Relaxed structures: Hg0.6875Mg0.3125Se0.6875Te0.3125/Hg0.125Zn0.1875Mg0.6875Te on CdS0.3125Te0.6875(001)

Each layer is strained to the substrate's lattice, and an alloy is one quasirandom cell.

Bulk Hg0.6875Mg0.3125Se0.6875Te0.3125, strained in its (001) plane (11 Hg, 5 Mg, 11 Se and 5 Te atoms), relaxed in r2SCAN+rVV10:
32
Lattice="8.9378 0 0 0 8.9378 0 0 0 12.1151" pbc="T T T"
Hg 4.497 4.44 0.647
Hg 8.869 4.414 0.637
Mg 4.497 0.005 0.739
Hg 0.027 0.028 0.766
Se 2.315 0.115 2.189
Se 6.66 0.076 2.163
Se 6.688 4.416 2.195
Te 2.214 4.45 2.255
Hg 6.637 6.74 3.551
Hg 2.244 6.871 3.69
Hg 6.713 2.226 3.783
Hg 2.194 2.199 3.939
Se 4.502 2.213 5.337
Te 4.489 6.646 5.346
Te 8.879 6.744 5.269
Se 8.883 2.185 5.377
Mg 4.609 4.277 6.844
Hg 4.493 0.04 6.89
Hg 0.011 4.437 6.868
Hg 8.925 0.009 6.995
Se 2.264 0.046 8.448
Te 2.337 4.432 8.434
Se 6.659 4.488 8.373
Se 6.672 8.93 8.442
Mg 6.51 6.701 9.743
Hg 6.678 2.259 9.888
Mg 2.382 6.831 9.859
Mg 2.259 2.122 9.972
Te 8.886 6.734 11.205
Se 0.026 2.193 11.281
Se 4.435 2.13 11.366
Se 4.49 6.796 11.351

Bulk Hg0.125Zn0.1875Mg0.6875Te, strained in its (001) plane (2 Hg, 11 Mg, 16 Te and 3 Zn atoms), relaxed in r2SCAN+rVV10:
32
Lattice="8.9378 0 0 0 8.9378 0 0 0 12.9793" pbc="T T T"
Mg 4.412 0.026 0.82
Mg 4.411 4.442 0.822
Mg 0.04 0.024 0.864
Mg 0.039 4.443 0.865
Te 6.687 0.007 2.415
Te 6.687 4.459 2.414
Te 2.238 4.473 2.575
Te 2.242 8.933 2.578
Zn 2.251 2.233 4.039
Mg 6.728 2.232 4.046
Mg 6.728 6.704 4.048
Zn 2.245 6.704 4.071
Te 0.095 2.228 5.587
Te 4.405 2.284 5.576
Te 0.095 6.697 5.625
Te 4.402 6.674 5.608
Mg 0.03 0.013 7.246
Hg 4.419 0.025 7.275
Mg 0.05 4.441 7.253
Mg 4.44 4.464 7.296
Te 6.744 0.009 8.906
Te 6.723 4.476 8.871
Te 2.188 0.109 8.997
Te 2.231 4.342 8.972
Mg 6.725 2.256 10.544
Hg 2.19 6.69 10.54
Mg 6.679 6.702 10.537
Zn 2.234 2.234 10.578
Te 0.089 2.235 12.141
Te 4.398 2.234 12.107
Te 4.474 6.701 12.21
Te 8.876 6.7 12.242

A superlattice of the two layers (20 Hg, 23 Mg, 16 Se, 32 Te and 5 Zn atoms), relaxed in r2SCAN:
96
Lattice="8.9378 0 0 0 8.9378 0 0 0 37.6351" pbc="T T T"
Hg 4.504 4.425 0.537
Hg 0.064 0.006 0.645
Hg 8.881 4.442 0.594
Mg 4.41 0.025 0.834
Se 6.678 0.059 2.092
Se 6.689 4.428 2.145
Se 2.249 0.092 2.235
Te 2.231 4.436 2.216
Hg 6.632 6.741 3.536
Hg 6.734 2.227 3.722
Hg 2.232 6.808 3.703
Hg 2.16 2.228 3.943
Se 4.51 2.211 5.295
Te 4.492 6.644 5.343
Te 8.863 6.736 5.275
Se 8.858 2.178 5.387
Mg 4.608 4.26 6.819
Hg 4.499 0.053 6.874
Hg 0.002 4.431 6.875
Hg 8.927 8.933 7.008
Te 2.342 4.425 8.428
Se 6.638 4.491 8.369
Se 6.666 8.921 8.448
Se 2.272 0.047 8.452
Mg 6.523 6.693 9.749
Mg 2.411 6.828 9.849
Hg 6.66 2.265 9.878
Mg 2.238 2.12 9.975
Te 8.904 6.733 11.197
Se 0.009 2.2 11.283
Se 4.506 6.803 11.347
Se 4.422 2.136 11.366
Mg 4.517 0.012 12.842
Hg 4.51 4.448 12.761
Hg 8.87 4.419 12.76
Hg 8.918 0.029 12.878
Se 2.315 0.094 14.256
Se 6.646 0.058 14.325
Se 6.69 4.439 14.332
Te 2.227 4.486 14.363
Hg 6.693 6.724 15.783
Hg 2.252 6.895 15.834
Hg 2.267 2.185 15.945
Hg 6.673 2.248 15.891
Se 8.937 2.211 17.44
Se 4.478 2.214 17.509
Te 4.479 6.724 17.51
Te 8.936 6.735 17.471
Mg 0.043 4.33 18.888
Mg 0.016 0.144 18.958
Mg 4.469 0.128 18.996
Mg 4.443 4.333 18.951
Te 6.73 4.456 20.499
Te 6.723 0.028 20.573
Te 2.224 4.45 20.634
Te 2.232 0.024 20.657
Zn 2.231 2.241 22.139
Zn 2.232 6.703 22.112
Mg 6.725 6.69 22.134
Mg 6.728 2.263 22.167
Te 0.09 2.243 23.708
Te 4.397 2.297 23.663
Te 0.096 6.697 23.702
Te 4.389 6.664 23.664
Mg 0.042 0.006 25.328
Hg 4.426 0.018 25.327
Mg 0.038 4.465 25.353
Mg 4.427 4.472 25.372
Te 6.705 4.468 26.947
Te 2.228 4.349 27.042
Te 6.748 8.935 26.974
Te 2.201 0.105 27.067
Zn 2.234 2.237 28.636
Mg 6.706 2.239 28.604
Hg 2.223 6.689 28.613
Mg 6.704 6.693 28.596
Te 0.08 2.243 30.191
Te 4.391 2.239 30.175
Te 4.503 6.691 30.276
Te 8.893 6.68 30.299
Mg 4.402 0.019 31.846
Mg 0.06 0.018 31.854
Mg 0.055 4.436 31.908
Mg 4.424 4.441 31.873
Te 6.696 0.008 33.384
Te 6.694 4.458 33.46
Te 2.256 4.474 33.626
Te 2.235 8.927 33.593
Mg 6.663 2.203 35.039
Mg 6.656 6.733 35.038
Zn 2.251 2.229 35.071
Zn 2.26 6.707 35.116
Te 0.053 2.211 36.54
Te 4.395 2.108 36.612
Te 0.046 6.712 36.575
Te 4.405 6.802 36.67
